Relaxed crystal structures

Rb3Bi2Cl9 (P321), relaxed in r2SCAN+rVV10:
{"group": "P321", "cell": {"a": 7.469, "c": 9.315}, "sites": [["Rb", "1a", 0, 0, 0], ["Rb", "2d", "1/3", "2/3", 0.351], ["Bi", "2d", "1/3", "2/3", 0.8108], ["Cl", "3e", 0.4438, 0, 0], ["Cl", "6g", 0.1369, 0.8044, 0.661]]}

Cs3Lu2Cl9 (R3m), relaxed in r2SCAN+rVV10:
{"group": "R3m", "cell": {"a": 7.38, "c": 27.511}, "sites": [["Cs", "3a", 0, 0, 0], ["Cs", "3a", 0, 0, 0.2164], ["Cs", "3a", 0, 0, 0.4489], ["Lu", "3a", 0, 0, 0.604], ["Lu", "3a", 0, 0, 0.7358], ["Cl", "9b", 0.1672, 0.8328, 0.5581], ["Cl", "9b", 0.1771, 0.8229, 0.336], ["Cl", "9b", 0.1724, 0.8276, 0.777]]}

Rb3Lu2Cl9 (P-3m1), relaxed in r2SCAN+rVV10:
{"group": "P-3m1", "cell": {"a": 7.212, "c": 9.014}, "sites": [["Rb", "1a", 0, 0, 0], ["Rb", "2d", "1/3", "2/3", 0.3576], ["Lu", "2d", "1/3", "2/3", 0.8161], ["Cl", "3e", 0.5, 0, 0], ["Cl", "6i", 0.1645, 0.8355, 0.6721]]}

Li3Lu2Cl9 (P1), relaxed in r2SCAN+rVV10:
{"group": "P1", "cell": {"a": 6.396, "b": 6.414, "c": 9.044, "alpha": 83.13, "beta": 83.41, "gamma": 120.36}, "sites": [["Li", "1a", 0.06, 0.06, 0.82], ["Li", "1a", 0.8376, 0.8456, 0.4725], ["Li", "1a", 0.1751, 0.5122, 0.4729], ["Lu", "1a", 0.3864, 0.7303, 0.8291], ["Lu", "1a", 0.6046, 0.2784, 0.1818], ["Cl", "1a", 0.3328, 0.0141, -0.0067], ["Cl", "1a", -0.0043, 0.3341, -0.0019], ["Cl", "1a", 0.6683, 0.6719, -0.0029], ["Cl", "1a", 0.1127, 0.7842, 0.6665], ["Cl", "1a", 0.4246, 0.455, 0.661], ["Cl", "1a", 0.7873, 0.0952, 0.6633], ["Cl", "1a", 0.5529, 0.8895, 0.3274], ["Cl", "1a", 0.2165, 0.2249, 0.3298], ["Cl", "1a", 0.8871, 0.5595, 0.3362]]}

Na3Lu2Cl9 (P1), relaxed in r2SCAN+rVV10:
{"group": "P1", "cell": {"a": 6.723, "b": 6.739, "c": 9.342, "alpha": 82.5, "beta": 83.23, "gamma": 120.35}, "sites": [["Na", "1a", 0.05, 0.05, 0.85], ["Na", "1a", 0.8384, 0.8293, 0.4812], ["Na", "1a", 0.1639, 0.5026, 0.4731], ["Lu", "1a", 0.3864, 0.7282, 0.8311], ["Lu", "1a", 0.6048, 0.2726, 0.1743], ["Cl", "1a", 0.3583, 0.0043, -0.0052], ["Cl", "1a", -0.0009, 0.3579, -0.0021], ["Cl", "1a", 0.6383, 0.641, -0.0042], ["Cl", "1a", 0.1308, 0.7871, 0.6716], ["Cl", "1a", 0.4238, 0.4626, 0.6722], ["Cl", "1a", 0.7704, 0.0837, 0.6718], ["Cl", "1a", 0.565, 0.907, 0.3149], ["Cl", "1a", 0.235, 0.2183, 0.3183], ["Cl", "1a", 0.8745, 0.5486, 0.3159]]}

Na3Lu2Cl9 (P1), relaxed in r2SCAN+rVV10:
{"group": "P1", "cell": {"a": 6.618, "b": 6.761, "c": 9.373, "alpha": 83.48, "beta": 83.63, "gamma": 120.69}, "sites": [["Na", "1a", 0.487, 0.153, 0.54], ["Na", "1a", 0.839, 0.8213, 0.4927], ["Na", "1a", 0.1649, 0.485, 0.4889], ["Lu", "1a", 0.3832, 0.7004, 0.8538], ["Lu", "1a", 0.6109, 0.2637, 0.1575], ["Cl", "1a", 0.3373, -0.0167, 0.0017], ["Cl", "1a", 0.0006, 0.3269, 0.0102], ["Cl", "1a", 0.6521, 0.6366, 0.0105], ["Cl", "1a", 0.1135, 0.7404, 0.6867], ["Cl", "1a", 0.4366, 0.4531, 0.6806], ["Cl", "1a", 0.7634, 0.0632, 0.6886], ["Cl", "1a", 0.5565, 0.9081, 0.3309], ["Cl", "1a", 0.2428, 0.2047, 0.332], ["Cl", "1a", 0.8615, 0.5192, 0.3327]]}

Cs3Sc2Cl9 (R3m), relaxed in r2SCAN+rVV10:
{"group": "R3m", "cell": {"a": 7.277, "c": 27.034}, "sites": [["Cs", "3a", 0, 0, 0], ["Cs", "3a", 0, 0, 0.2173], ["Cs", "3a", 0, 0, 0.4475], ["Sc", "3a", 0, 0, 0.6044], ["Sc", "3a", 0, 0, 0.7338], ["Cl", "9b", 0.1631, 0.8369, 0.5593], ["Cl", "9b", 0.1791, 0.8209, 0.3353], ["Cl", "9b", 0.1666, 0.8334, 0.7758]]}
